Relaxed structures from a DFT study of these cases:
- bis(acetylacetonato)dioxomolybdenum adsorbed on AlN(0001), with NH2 on three in four of the top Al atoms and NH3 on the rest
- the reaction N-H* + MoO2(acac)2 → N-MoO(OH)(acac)2* (MoO2(acac)2 = bis(acetylacetonato)dioxomolybdenum) on AlN(0001), with NH2 on three in four of the top Al atoms and NH3 on the rest
- the reaction N-H* + MoO2(acac)2 → N-MoO2(acac)* + Hacac (MoO2(acac)2 = bis(acetylacetonato)dioxomolybdenum) on AlN(0001), with NH2 on three in four of the top Al atoms and NH3 on the rest

They can include metastable forms and reference structures, such as a clean host or a free molecule. Learned potentials proposed many of the starting structures, and made any amorphous part.

A slab (Al48C10H50MoN60O6), relaxed in r2SCAN+rVV10 with the first 57 atoms held:
175
Lattice="10.7517 0 0 -5.3759 9.3113 0 0 0 35" pbc="T T F"
H 1.787 0.009 6
H -0.886 1.552 6
H 1.786 3.095 6
H 7.163 3.113 6
H 4.49 4.656 6
H 1.787 6.216 6
H 7.163 6.199 6
H -0.885 7.759 6
H 1.787 9.303 6
N 7.169 0.002 7.022
N 4.48 1.552 7.023
N 9.854 1.552 7.022
N 1.793 3.106 7.022
N 7.169 3.103 7.022
N -0.896 4.656 7.023
N 4.478 4.656 7.022
N -3.583 6.209 7.023
N 1.793 6.206 7.022
N -0.897 7.76 7.023
N 4.48 7.759 7.023
N -3.583 9.31 7.023
Al 3.621 0.063 7.587
Al 0.896 1.552 7.617
Al 6.199 1.552 7.587
Al 3.62 3.04 7.587
Al -1.755 3.167 7.587
Al 0.823 4.656 7.587
Al 6.272 4.656 7.617
Al -1.755 6.144 7.587
Al 3.62 6.271 7.587
Al 0.896 7.76 7.617
Al 6.199 7.759 7.587
Al 3.621 9.248 7.587
N 3.584 0 9.482
N 8.96 0 9.482
N 0.896 1.552 9.482
N 6.272 1.552 9.482
N -1.792 3.104 9.482
N 3.584 3.104 9.482
N 0.896 4.656 9.482
N 6.272 4.656 9.482
N -1.792 6.208 9.482
N 3.584 6.208 9.482
N -4.48 7.759 9.482
N 0.896 7.759 9.482
Al 1.792 0 10.07
Al 7.168 0 10.07
Al -0.896 1.552 10.07
Al 4.48 1.552 10.07
Al 1.792 3.104 10.07
Al 7.168 3.104 10.07
Al -0.896 4.656 10.07
Al 4.48 4.656 10.07
Al -3.584 6.208 10.07
Al 1.792 6.208 10.07
Al -0.896 7.759 10.07
Al 4.48 7.759 10.07
N 1.791 0.007 11.945
N 1.788 3.102 11.95
N 7.162 6.204 11.947
N -0.888 7.758 11.944
N -0.894 1.548 11.952
N 4.483 1.555 11.958
N 7.169 3.108 11.953
N -0.895 4.654 11.956
N 4.483 4.653 11.951
N 1.795 6.213 11.951
N 4.477 7.759 11.958
N 1.789 9.309 11.952
Al -1.796 6.212 12.55
Al -1.791 9.305 12.55
Al 8.953 0.002 12.572
Al 0.894 1.554 12.579
Al 6.28 1.554 12.57
Al 3.577 3.108 12.567
Al 8.961 3.097 12.567
Al 0.903 4.661 12.562
Al 6.27 4.654 12.581
Al 3.586 6.199 12.571
Al -4.476 7.764 12.552
Al 0.898 7.759 12.584
N 0.9 4.672 14.441
N -1.801 6.214 14.424
N -4.474 7.772 14.427
N -1.786 9.301 14.424
N 0.894 1.555 14.457
N 6.28 1.561 14.456
N -1.782 3.097 14.452
N 3.568 3.101 14.453
N 6.271 4.655 14.461
N 3.598 6.193 14.458
N 0.897 7.757 14.462
N 3.573 9.307 14.459
Al 4.478 1.546 14.967
Al -0.895 4.667 14.965
Al 7.16 6.217 15.047
Al 4.485 7.756 14.985
Al 1.804 0.008 15.051
Al 9.857 1.538 15.091
Al 1.768 3.112 15.078
Al 7.181 3.114 15.086
Al 4.487 4.634 15.094
Al 1.807 6.218 15.088
Al -0.895 7.752 15.062
Al 1.78 9.308 15.103
N 1.895 0.12 16.911
N 7.009 0.06 16.946
N 9.908 1.405 16.939
N 4.424 1.493 16.901
N 1.584 3.195 16.922
N 7.298 3.235 16.935
N 4.549 4.455 16.944
N -0.93 4.758 16.899
N 7.068 6.249 16.909
N 1.888 6.289 16.912
N -0.877 7.663 16.931
N 4.629 7.782 16.915
H 1.056 0.614 17.216
H 5.216 0.92 17.222
H 3.519 1.041 17.162
H 4.504 2.456 17.249
H -1.824 4.357 17.211
H 7.096 5.276 17.213
H -0.868 5.762 17.171
H 5.469 7.22 17.175
H -0.041 8.156 17.247
H 4.77 8.762 17.197
H 1.789 4.113 17.305
H -0.144 4.216 17.269
H -2.863 6.666 17.335
H 7.184 0.935 17.416
H -0.321 2.115 17.436
H 7.945 2.63 17.419
H 6.425 3.303 17.445
H 3.663 4.307 17.408
H 3.801 7.433 17.393
H -1.636 8.181 17.36
H -3.534 8.54 17.392
H 9.101 1.114 17.47
H 1.999 2.482 17.505
H 5.079 5.119 17.496
H 2.648 5.946 17.476
H 1.146 6.593 17.522
H 1.985 8.612 17.517
H 1.073 1.756 19.413
H 7.123 4.668 19.397
O 2.95 7.561 19.483
H -2.198 5.726 19.566
H 2.694 1.114 19.788
H -2.485 8.068 19.913
C 7.58 5.466 19.981
C 1.653 1.141 20.104
C 6.662 6.644 20.061
C -3.549 7.95 20.067
O 5.427 6.409 20.171
C -4.319 9.088 20.178
O 5.15 9.095 20.374
Mo 3.821 7.727 20.935
H 7.726 5.087 20.999
H 1.574 1.603 21.092
H 3.241 3.326 21.403
O 3.262 5.955 21.691
O 2.88 8.752 21.899
C 3.163 3.739 22.412
C 3.844 5.067 22.423
H 2.1 3.87 22.622
O 5.267 7.549 22.608
H 3.602 3.041 23.119
C 4.991 5.28 23.165
C 5.633 6.533 23.252
H -3.057 6.921 23.535
H 5.377 4.457 23.748
C 6.82 6.701 24.153
H 7.019 5.819 24.758
H -4.089 7.568 24.796

A slab (Al48C10H50MoN60O6), relaxed in r2SCAN+rVV10 with the first 57 atoms held:
175
Lattice="10.7517 0 0 -5.3759 9.3113 0 0 0 35" pbc="T T F"
H 1.787 0.009 6
H -0.886 1.552 6
H 1.786 3.095 6
H 7.163 3.113 6
H 4.49 4.656 6
H 1.787 6.216 6
H 7.163 6.199 6
H -0.885 7.759 6
H 1.787 9.303 6
N 7.169 0.002 7.022
N 4.48 1.552 7.023
N 9.854 1.552 7.022
N 1.793 3.106 7.022
N 7.169 3.103 7.022
N -0.896 4.656 7.023
N 4.478 4.656 7.022
N -3.583 6.209 7.023
N 1.793 6.206 7.022
N -0.897 7.76 7.023
N 4.48 7.759 7.023
N -3.583 9.31 7.023
Al 3.621 0.063 7.587
Al 0.896 1.552 7.617
Al 6.199 1.552 7.587
Al 3.62 3.04 7.587
Al -1.755 3.167 7.587
Al 0.823 4.656 7.587
Al 6.272 4.656 7.617
Al -1.755 6.144 7.587
Al 3.62 6.271 7.587
Al 0.896 7.76 7.617
Al 6.199 7.759 7.587
Al 3.621 9.248 7.587
N 3.584 0 9.482
N 8.96 0 9.482
N 0.896 1.552 9.482
N 6.272 1.552 9.482
N -1.792 3.104 9.482
N 3.584 3.104 9.482
N 0.896 4.656 9.482
N 6.272 4.656 9.482
N -1.792 6.208 9.482
N 3.584 6.208 9.482
N -4.48 7.759 9.482
N 0.896 7.759 9.482
Al 1.792 0 10.07
Al 7.168 0 10.07
Al -0.896 1.552 10.07
Al 4.48 1.552 10.07
Al 1.792 3.104 10.07
Al 7.168 3.104 10.07
Al -0.896 4.656 10.07
Al 4.48 4.656 10.07
Al -3.584 6.208 10.07
Al 1.792 6.208 10.07
Al -0.896 7.759 10.07
Al 4.48 7.759 10.07
N 1.787 0.003 11.941
N 1.792 3.103 11.945
N -0.895 4.656 11.947
N 4.481 4.657 11.949
N 7.161 6.204 11.943
N -0.884 7.762 11.948
N 9.854 1.546 11.96
N 4.489 1.553 11.959
N 7.162 3.102 11.955
N 1.79 6.215 11.955
N 4.476 7.762 11.963
N 1.795 9.305 11.953
Al -1.797 6.215 12.543
Al -1.797 9.309 12.547
Al 6.286 1.538 12.583
Al 0.901 1.554 12.562
Al 3.584 3.108 12.562
Al 8.956 3.107 12.551
Al 0.9 4.658 12.559
Al 6.267 4.655 12.577
Al 3.581 6.202 12.573
Al -4.477 7.76 12.562
Al 0.903 7.767 12.599
Al 3.573 9.307 12.586
N 3.565 0.002 14.416
N 0.897 1.56 14.435
N -1.789 3.113 14.432
N 3.583 3.099 14.443
N 0.894 4.656 14.436
N -1.8 6.219 14.408
N -4.476 7.762 14.439
N 8.953 -0.001 14.497
N 6.294 1.525 14.476
N 6.267 4.652 14.452
N 3.584 6.199 14.456
N 0.906 7.774 14.487
Al 4.48 1.535 14.966
Al -0.889 1.561 14.995
Al -0.898 4.681 14.968
Al 4.481 7.743 15.016
Al -0.901 7.774 15.044
Al 1.78 0.011 15.058
Al 1.794 3.106 15.069
Al 7.167 3.109 15.066
Al 4.482 4.643 15.093
Al 1.791 6.207 15.089
Al 7.166 6.203 15.055
Al 1.799 9.297 15.215
N 1.66 0.1 16.887
N 4.531 1.548 16.878
N -0.871 1.853 16.898
N 7.274 3.145 16.915
N 1.626 3.187 16.915
N 4.504 4.498 16.929
N -0.991 4.861 16.905
N 1.765 6.102 16.919
N 7.051 6.216 16.909
N -1.03 7.723 16.865
N 4.682 7.757 16.923
N 7.283 0.034 17.129
H 0.034 2.362 17.088
H 9.106 2.482 17.132
H -1.067 5.894 17.093
H 5.462 7.079 17.118
H 4.61 2.526 17.203
H 1.648 4.19 17.153
H -1.846 4.394 17.238
H -1.781 8.302 17.223
H 5.14 8.642 17.155
H 3.722 1.147 17.348
H 5.337 1.051 17.259
H 7.291 2.211 17.319
H 6.429 3.549 17.315
H 7.062 5.299 17.337
H 1.598 0.951 17.422
H 3.613 4.354 17.382
H -0.178 4.508 17.403
H 2.655 6.179 17.388
H -2.94 6.717 17.357
H 1.141 6.705 17.434
H 5.033 5.136 17.509
H -0.268 7.906 17.51
H -3.629 8.636 17.527
H 9.787 1.113 17.595
H 2.23 2.732 17.594
H 3.927 7.609 17.606
Mo 1.831 9.142 18.899
O 3.049 7.595 19.167
O 0.458 8.154 19.157
O 9.135 0.724 19.339
O 6.342 1.613 19.287
O 3.45 2.154 19.34
H 1.102 0.258 19.541
H 0.644 1.951 19.534
H 2.265 4.514 19.49
H 2.537 6.862 19.523
H 8.371 3.254 19.642
C 3.856 3.153 19.948
C 6.35 2.692 20.005
C 0.591 1.031 20.119
C 5.221 3.43 20.295
C 9.92 0.629 20.355
C 2.828 4.193 20.372
C 7.682 3.183 20.487
H 5.395 4.342 20.852
H 3.266 5.061 20.864
H 1.147 1.166 21.044
H 2.108 3.723 21.045
H 7.597 4.152 20.973
H 8.113 2.465 21.187
O 1.867 9.188 21.18
C 9.536 0.212 21.619
C 2.833 9.2 21.979
H 10.293 0.194 22.39
C 2.521 8.882 23.416
H 2.043 7.902 23.464
H 7.168 0.294 23.787
H 3.402 8.893 24.054

A slab (Al48C5H42MoN60O4), relaxed in r2SCAN+rVV10 with the first 57 atoms held:
160
Lattice="10.7517 0 0 -5.3759 9.3113 0 0 0 35" pbc="T T F"
H 1.787 0.009 6
H -0.886 1.552 6
H 1.786 3.095 6
H 7.163 3.113 6
H 4.49 4.656 6
H 1.787 6.216 6
H 7.163 6.199 6
H -0.885 7.759 6
H 1.787 9.303 6
N 7.169 0.002 7.022
N 4.48 1.552 7.023
N 9.854 1.552 7.022
N 1.793 3.106 7.022
N 7.169 3.103 7.022
N -0.896 4.656 7.023
N 4.478 4.656 7.022
N -3.583 6.209 7.023
N 1.793 6.206 7.022
N -0.897 7.76 7.023
N 4.48 7.759 7.023
N -3.583 9.31 7.023
Al 3.621 0.063 7.587
Al 0.896 1.552 7.617
Al 6.199 1.552 7.587
Al 3.62 3.041 7.587
Al -1.755 3.167 7.587
Al 0.823 4.656 7.587
Al 6.272 4.656 7.617
Al -1.755 6.144 7.587
Al 3.62 6.271 7.587
Al 0.896 7.76 7.617
Al 6.199 7.759 7.587
Al 3.621 9.248 7.587
N 3.584 0 9.482
N 8.96 0 9.482
N 0.896 1.552 9.482
N 6.272 1.552 9.482
N -1.792 3.104 9.482
N 3.584 3.104 9.482
N 0.896 4.656 9.482
N 6.272 4.656 9.482
N -1.792 6.207 9.482
N 3.584 6.207 9.482
N -4.48 7.759 9.482
N 0.896 7.759 9.482
Al 1.792 0 10.07
Al 7.168 0 10.07
Al -0.896 1.552 10.07
Al 4.48 1.552 10.07
Al 1.792 3.104 10.07
Al 7.168 3.104 10.07
Al -0.896 4.656 10.07
Al 4.48 4.656 10.07
Al -3.584 6.207 10.07
Al 1.792 6.207 10.07
Al -0.896 7.759 10.07
Al 4.48 7.759 10.07
N 1.794 0.006 11.95
N -0.892 1.547 11.949
N 4.48 4.655 11.948
N 1.79 6.215 11.95
N 4.481 7.761 11.95
N 1.788 9.307 11.948
N 4.477 1.551 11.959
N 1.789 3.103 11.952
N 7.168 3.107 11.951
N -0.894 4.652 11.957
N 7.167 6.203 11.954
N -0.894 7.761 11.954
Al 6.276 1.549 12.562
Al 0.895 1.553 12.576
Al 3.58 3.109 12.567
Al 8.961 3.093 12.566
Al 0.904 4.662 12.566
Al 6.265 4.651 12.57
Al -1.787 6.208 12.557
Al 3.584 6.21 12.569
Al -4.48 7.766 12.553
Al 0.897 7.761 12.586
Al -1.794 9.308 12.57
Al 3.578 9.309 12.567
N 6.273 1.554 14.437
N 3.577 3.105 14.45
N 0.9 4.671 14.447
N -1.789 6.203 14.446
N 3.588 6.213 14.44
N -4.464 7.767 14.431
N 3.573 9.306 14.443
N 3.578 -0.001 14.468
N 0.895 1.55 14.453
N 8.967 3.086 14.451
N 6.264 4.657 14.451
N 0.885 7.764 14.464
Al 4.481 1.559 14.989
Al -0.889 4.647 14.99
Al 7.16 6.207 14.974
Al 1.777 0.006 15.064
Al 9.856 1.517 15.069
Al 1.78 3.111 15.07
Al 7.168 3.104 15.068
Al 4.464 4.665 15.088
Al 1.803 6.224 15.088
Al -0.897 7.763 15.085
Al 4.493 7.762 15.057
Al 1.794 9.31 15.093
N 1.677 0.021 16.938
N 7.062 0.109 16.937
N -0.818 1.422 16.948
N 4.627 1.639 16.919
N 1.594 3.23 16.887
N 7.227 3.243 16.925
N -1.014 4.565 16.931
N 4.517 4.555 16.933
N -3.538 6.231 16.911
N 1.718 6.276 16.939
N -1.002 7.666 16.947
N 4.598 7.74 16.887
H 5.529 1.189 17.17
H -0.072 2.074 17.208
H 4.724 2.629 17.191
H 6.345 3.648 17.25
H -1.915 4.078 17.163
H 1.575 4.185 17.225
H -2.669 6.724 17.199
H 3.723 7.328 17.214
H -0.226 4.004 17.273
H 7.227 5.297 17.322
H 6.411 6.735 17.306
H -0.212 7.164 17.35
H 1.768 7.217 17.311
H 1.837 0.926 17.367
H 9.1 1.77 17.411
H 7.275 2.337 17.386
H 3.701 4.173 17.399
H -0.971 5.464 17.402
H -3.056 8.711 17.418
H 0.984 8.838 17.375
H 3.9 1.3 17.543
H 4.774 5.388 17.451
H 2.415 5.755 17.456
H -1.131 8.486 17.523
H 7.866 0.067 17.552
H 2.063 2.708 17.622
Mo 5.169 8.91 18.357
O 0.697 1.261 19.218
O 3.239 2.459 19.186
O -4.534 7.861 19.224
O 3.691 8.99 19.213
H 9.02 2.433 19.593
C 0.376 2.277 19.951
C 2.688 3.258 19.966
H 4.529 4.339 20.181
C 1.3 3.242 20.313
C -1.038 2.385 20.437
H 3.069 5.337 20.416
C 3.521 4.357 20.59
H 9.442 1.488 20.995
H 0.951 4.03 20.967
H -1.18 3.265 21.061
H 3.571 4.226 21.674

A slab (Al48C5H42MoN60O4), relaxed in r2SCAN+rVV10 with the first 57 atoms held:
160
Lattice="10.7517 0 0 -5.3759 9.3113 0 0 0 35" pbc="T T F"
H 1.787 0.009 6
H -0.886 1.552 6
H 1.786 3.095 6
H 7.163 3.113 6
H 4.49 4.656 6
H 1.787 6.216 6
H 7.163 6.199 6
H -0.885 7.759 6
H 1.787 9.303 6
N 7.169 0.002 7.022
N 4.48 1.552 7.023
N 9.854 1.552 7.022
N 1.793 3.106 7.022
N 7.169 3.103 7.022
N -0.896 4.656 7.023
N 4.478 4.656 7.022
N -3.583 6.209 7.023
N 1.793 6.206 7.022
N -0.897 7.76 7.023
N 4.48 7.759 7.023
N -3.583 9.31 7.023
Al 3.621 0.063 7.587
Al 0.896 1.552 7.617
Al 6.199 1.552 7.587
Al 3.62 3.04 7.587
Al -1.755 3.167 7.587
Al 0.823 4.656 7.587
Al 6.272 4.656 7.617
Al -1.755 6.144 7.587
Al 3.62 6.271 7.587
Al 0.896 7.76 7.617
Al 6.199 7.759 7.587
Al 3.621 9.248 7.587
N 3.584 0 9.482
N 8.96 0 9.482
N 0.896 1.552 9.482
N 6.272 1.552 9.482
N -1.792 3.104 9.482
N 3.584 3.104 9.482
N 0.896 4.656 9.482
N 6.272 4.656 9.482
N -1.792 6.208 9.482
N 3.584 6.208 9.482
N -4.48 7.759 9.482
N 0.896 7.759 9.482
Al 1.792 0 10.07
Al 7.168 0 10.07
Al -0.896 1.552 10.07
Al 4.48 1.552 10.07
Al 1.792 3.104 10.07
Al 7.168 3.104 10.07
Al -0.896 4.656 10.07
Al 4.48 4.656 10.07
Al -3.584 6.208 10.07
Al 1.792 6.208 10.07
Al -0.896 7.759 10.07
Al 4.48 7.759 10.07
N -0.893 1.549 11.95
N 1.791 3.101 11.949
N 1.788 6.213 11.947
N 4.478 7.761 11.947
N 1.789 9.308 11.949
N 1.792 0.007 11.951
N 4.479 1.554 11.96
N 7.168 3.105 11.952
N -0.893 4.651 11.96
N 4.481 4.657 11.95
N 7.169 6.201 11.951
N -0.895 7.763 11.951
Al 6.27 7.761 12.543
Al 3.584 0 12.57
Al 6.276 1.548 12.57
Al 0.894 1.557 12.575
Al 3.58 3.11 12.569
Al 8.96 3.093 12.566
Al 6.267 4.65 12.569
Al 0.909 4.658 12.566
Al -1.785 6.211 12.555
Al 3.579 6.212 12.567
Al 0.896 7.761 12.583
Al 3.579 9.309 12.569
N 6.274 1.552 14.45
N 0.91 4.653 14.447
N -1.785 6.206 14.442
N 3.574 6.215 14.438
N -4.47 7.753 14.415
N 3.581 9.307 14.446
N 3.577 0.007 14.464
N 0.891 1.553 14.457
N 3.578 3.115 14.453
N 8.967 3.088 14.455
N 6.271 4.655 14.453
N 0.885 7.762 14.455
Al 4.478 1.562 15.006
Al -0.882 4.649 14.969
Al 7.164 6.21 14.979
Al 4.492 7.755 15.049
Al -3.606 9.305 15.04
Al 9.861 1.52 15.071
Al 1.79 3.093 15.091
Al 7.172 3.103 15.077
Al 4.475 4.677 15.067
Al 1.787 6.219 15.091
Al -0.896 7.773 15.092
Al 1.798 9.301 15.094
N 7.092 0.064 16.936
N 9.842 1.366 16.946
N 4.611 1.71 16.93
N 1.717 3.122 16.94
N 7.233 3.281 16.935
N -0.86 4.559 16.915
N 4.469 4.596 16.931
N -3.427 6.18 16.912
N 1.682 6.193 16.925
N -0.977 7.654 16.945
N 4.592 7.71 16.878
N -3.72 9.218 16.895
H 4.542 2.732 17.14
H -2.524 6.66 17.144
H 5.552 1.4 17.205
H -1.69 4.038 17.237
H 0.028 4.081 17.169
H 7.391 5.205 17.234
H 3.814 7.159 17.242
H 8.878 1.305 17.262
H 6.342 3.577 17.323
H 3.605 5.025 17.257
H -0.848 5.482 17.346
H -0.12 7.211 17.274
H -3.11 8.52 17.305
H 0.892 8.931 17.324
H 1.996 0.746 17.352
H 7.425 2.408 17.417
H 2.532 3.479 17.425
H 5.168 5.167 17.391
H 6.583 6.648 17.437
H -0.515 2.123 17.489
H 1.375 2.381 17.538
H 1.625 5.352 17.479
H 1.883 6.988 17.514
H 3.967 1.236 17.567
H -1.199 8.388 17.611
H 2.475 9.106 17.551
Mo 5.208 8.846 18.327
O 3.458 0.36 19.084
O 0.738 1.256 19.115
O 6.21 7.787 19.239
O 3.755 9.004 19.228
C 3.333 0.472 20.315
C 1.001 1.391 20.39
H -0.018 9.16 20.649
H -0.39 2.939 20.809
C 2.2 1.058 20.97
H 9.752 1.317 21.095
C -0.12 1.956 21.206
C -0.95 9.245 21.206
H -1.243 8.247 21.545
H 2.274 1.191 22.042
H 4.571 0.547 22.095
H 0.136 2.052 22.258

A slab (Al48C10H50MoN60O6), relaxed in r2SCAN+rVV10 with the first 57 atoms held:
175
Lattice="10.7517 0 0 -5.3759 9.3113 0 0 0 35" pbc="T T F"
H 1.787 0.009 6
H -0.886 1.552 6
H 1.786 3.095 6
H 7.163 3.113 6
H 4.49 4.656 6
H 1.787 6.216 6
H 7.163 6.199 6
H -0.885 7.759 6
H 1.787 9.303 6
N 7.169 0.002 7.022
N 4.48 1.552 7.023
N 9.854 1.552 7.022
N 1.793 3.106 7.022
N 7.169 3.103 7.022
N -0.896 4.656 7.023
N 4.478 4.656 7.022
N -3.583 6.209 7.023
N 1.793 6.206 7.022
N -0.897 7.76 7.023
N 4.48 7.759 7.023
N -3.583 9.31 7.023
Al 3.621 0.063 7.587
Al 0.896 1.552 7.617
Al 6.199 1.552 7.587
Al 3.62 3.041 7.587
Al -1.755 3.167 7.587
Al 0.823 4.656 7.587
Al 6.272 4.656 7.617
Al -1.755 6.144 7.587
Al 3.62 6.271 7.587
Al 0.896 7.76 7.617
Al 6.199 7.759 7.587
Al 3.621 9.248 7.587
N 3.584 0 9.482
N 8.96 0 9.482
N 0.896 1.552 9.482
N 6.272 1.552 9.482
N -1.792 3.104 9.482
N 3.584 3.104 9.482
N 0.896 4.656 9.482
N 6.272 4.656 9.482
N -1.792 6.207 9.482
N 3.584 6.207 9.482
N -4.48 7.759 9.482
N 0.896 7.759 9.482
Al 1.792 0 10.07
Al 7.168 0 10.07
Al -0.896 1.552 10.07
Al 4.48 1.552 10.07
Al 1.792 3.104 10.07
Al 7.168 3.104 10.07
Al -0.896 4.656 10.07
Al 4.48 4.656 10.07
Al -3.584 6.207 10.07
Al 1.792 6.207 10.07
Al -0.896 7.759 10.07
Al 4.48 7.759 10.07
N 1.79 0.005 11.948
N 1.789 3.1 11.948
N 4.485 4.653 11.949
N 1.791 6.213 11.948
N 7.165 6.201 11.948
N -0.889 7.759 11.948
N 7.165 -0.001 11.954
N -0.894 1.55 11.952
N 4.482 1.553 11.958
N 7.167 3.106 11.955
N -0.897 4.654 11.958
N 4.478 7.759 11.956
Al 8.955 0.002 12.569
Al 0.894 1.553 12.58
Al 6.277 1.553 12.575
Al 3.579 3.107 12.562
Al 8.958 3.097 12.569
Al 0.903 4.658 12.557
Al 6.272 4.654 12.585
Al -1.796 6.213 12.557
Al 3.582 6.2 12.559
Al -4.475 7.758 12.555
Al 0.898 7.761 12.584
Al -1.793 9.307 12.556
N 3.573 3.106 14.442
N 0.903 4.663 14.435
N -1.796 6.215 14.435
N 3.584 6.196 14.439
N -4.474 7.757 14.431
N -1.793 9.307 14.432
N 0.893 1.555 14.458
N 6.273 1.559 14.465
N -1.786 3.098 14.456
N 6.271 4.654 14.466
N 0.901 7.761 14.464
N 3.578 9.305 14.454
Al 4.471 1.55 14.986
Al -0.893 4.665 14.966
Al 4.485 7.749 14.972
Al 7.161 0.004 15.101
Al 9.859 1.539 15.084
Al 1.78 3.107 15.071
Al 7.176 3.114 15.096
Al 4.482 4.647 15.076
Al -3.586 6.21 15.075
Al 1.797 6.214 15.071
Al -0.896 7.761 15.071
Al -3.581 9.31 15.058
N 7.079 0.006 16.938
N 1.808 0.052 16.918
N 9.875 1.38 16.932
N 4.354 1.581 16.917
N 1.662 3.134 16.937
N 7.283 3.223 16.941
N 4.483 4.551 16.937
N -0.859 4.724 16.903
N 7.113 6.225 16.942
N 1.863 6.262 16.938
N -0.87 7.717 16.935
N 4.519 7.663 16.912
H 0.905 0.45 17.189
H 3.467 1.118 17.191
H 4.356 2.568 17.23
H -0.018 4.21 17.22
H 7.191 5.251 17.243
H -0.821 5.721 17.184
H 5.37 7.137 17.191
H 3.66 7.183 17.227
H -0.062 8.277 17.221
H 9.004 1.053 17.333
H 1.629 2.186 17.298
H -1.719 4.294 17.261
H 1.068 6.762 17.323
H 4.561 8.615 17.284
H 5.121 1.093 17.376
H 7.932 2.585 17.379
H 2.485 3.526 17.386
H 5.318 4.941 17.358
H 3.727 5.071 17.369
H 1.796 5.342 17.359
H -2.83 6.671 17.363
H -1.652 8.19 17.373
H -3.563 8.451 17.36
H 7.044 0.832 17.516
H -0.486 2.103 17.521
H 6.448 3.218 17.513
H 2.003 8.54 17.508
O 6.166 1.573 19.4
H 0.455 0.147 19.534
H 1.099 1.813 19.466
H -0.207 6.084 19.503
H -1.944 5.744 19.738
H -3.407 7.603 19.929
C 1.134 0.862 19.995
C 2.542 0.361 20.058
O 3.457 1.229 20.129
C -1.078 6.276 20.13
C -2.581 8.284 20.084
C -1.315 7.747 20.204
O -0.24 8.442 20.414
Mo 5.52 1.03 20.879
H 0.795 1.041 21.022
H 3.741 5.131 21.11
H -0.85 5.903 21.133
O 5.071 2.88 21.518
O 6.865 0.704 21.855
C 4.01 4.867 22.136
C 4.121 3.381 22.233
H 4.984 5.318 22.334
O 4.216 0.536 22.594
H 3.269 5.272 22.82
C 3.269 2.645 23.036
C 3.381 1.25 23.209
H 1.681 0.045 23.575
H 2.52 3.178 23.603
C 2.461 0.543 24.159
H -2.365 9.078 24.688
H 1.985 1.221 24.864

A slab (Al48H36N60), relaxed in r2SCAN+rVV10 with the first 57 atoms held:
144
Lattice="10.7517 0 0 -5.3759 9.3113 0 0 0 35" pbc="T T F"
H 1.787 0.009 6
H -0.886 1.552 6
H 1.786 3.095 6
H 7.163 3.113 6
H 4.49 4.656 6
H 1.787 6.216 6
H 7.163 6.199 6
H -0.885 7.759 6
H 1.787 9.303 6
N 7.169 0.002 7.022
N 4.48 1.552 7.023
N 9.854 1.552 7.022
N 1.793 3.106 7.022
N 7.169 3.103 7.022
N -0.896 4.656 7.023
N 4.478 4.656 7.022
N -3.583 6.209 7.023
N 1.793 6.206 7.022
N -0.897 7.76 7.023
N 4.48 7.759 7.023
N -3.583 9.31 7.023
Al 3.621 0.063 7.587
Al 0.896 1.552 7.617
Al 6.199 1.552 7.587
Al 3.62 3.04 7.587
Al -1.755 3.167 7.587
Al 0.823 4.656 7.587
Al 6.272 4.656 7.617
Al -1.755 6.144 7.587
Al 3.62 6.271 7.587
Al 0.896 7.76 7.617
Al 6.199 7.759 7.587
Al 3.621 9.248 7.587
N 3.584 0 9.482
N 8.96 0 9.482
N 0.896 1.552 9.482
N 6.272 1.552 9.482
N -1.792 3.104 9.482
N 3.584 3.104 9.482
N 0.896 4.656 9.482
N 6.272 4.656 9.482
N -1.792 6.208 9.482
N 3.584 6.208 9.482
N -4.48 7.759 9.482
N 0.896 7.759 9.482
Al 1.792 0 10.07
Al 7.168 0 10.07
Al -0.896 1.552 10.07
Al 4.48 1.552 10.07
Al 1.792 3.104 10.07
Al 7.168 3.104 10.07
Al -0.896 4.656 10.07
Al 4.48 4.656 10.07
Al -3.584 6.208 10.07
Al 1.792 6.208 10.07
Al -0.896 7.759 10.07
Al 4.48 7.759 10.07
N 1.791 0.007 11.946
N 7.162 6.203 11.946
N -0.889 7.757 11.946
N -0.893 1.549 11.952
N 4.481 1.554 11.958
N 1.787 3.103 11.952
N 7.169 3.108 11.951
N -0.894 4.655 11.958
N 4.483 4.652 11.951
N 1.794 6.213 11.951
N 4.478 7.759 11.958
N 1.788 9.31 11.951
Al 8.954 0.003 12.566
Al 0.895 1.554 12.582
Al 6.278 1.556 12.567
Al 3.576 3.107 12.566
Al 8.96 3.097 12.567
Al 0.903 4.661 12.567
Al 6.271 4.654 12.582
Al -1.798 6.212 12.553
Al 3.585 6.199 12.567
Al -4.474 7.763 12.553
Al 0.898 7.759 12.583
Al -1.792 9.304 12.552
N -1.805 6.212 14.428
N -4.47 7.768 14.428
N -1.789 9.299 14.427
N 0.896 1.553 14.461
N 6.275 1.564 14.451
N -1.783 3.095 14.451
N 3.564 3.098 14.452
N 0.902 4.675 14.453
N 6.27 4.655 14.461
N 3.598 6.193 14.452
N 0.898 7.758 14.461
N 3.572 9.308 14.45
Al 4.475 1.544 14.969
Al -0.9 4.665 14.97
Al 4.489 7.758 14.969
Al 1.801 0.005 15.063
Al 7.155 0.005 15.088
Al 9.858 1.538 15.089
Al 1.768 3.109 15.085
Al 7.178 3.113 15.088
Al 4.485 4.631 15.085
Al 1.81 6.225 15.086
Al 7.159 6.214 15.063
Al -0.897 7.75 15.063
N 1.881 0.102 16.924
N 7.006 0.053 16.932
N 9.891 1.386 16.932
N 4.424 1.466 16.9
N 1.58 3.171 16.927
N 7.296 3.22 16.932
N 4.532 4.443 16.928
N -0.946 4.751 16.901
N 7.036 6.233 16.924
N 1.95 6.36 16.928
N -0.851 7.636 16.924
N 4.585 7.756 16.9
H 1.038 0.576 17.243
H 5.214 0.884 17.209
H 3.521 1.022 17.173
H -1.847 4.361 17.207
H 7.059 5.266 17.242
H -0.877 5.756 17.174
H 5.421 7.194 17.173
H -0.024 8.139 17.241
H 4.697 8.732 17.206
H 4.517 2.416 17.269
H -0.174 4.194 17.275
H 3.716 7.366 17.274
H 7.185 0.912 17.429
H 9.06 1.109 17.433
H 7.955 2.636 17.424
H 1.776 4.053 17.38
H 3.674 4.187 17.397
H 2.607 5.754 17.4
H -2.931 6.663 17.399
H -1.615 8.104 17.397
H -3.526 8.52 17.401
H -0.342 2.078 17.458
H 1.899 2.416 17.52
H 6.439 3.313 17.461
H 5.044 5.095 17.507
H 1.13 6.475 17.509
H 1.972 8.571 17.459
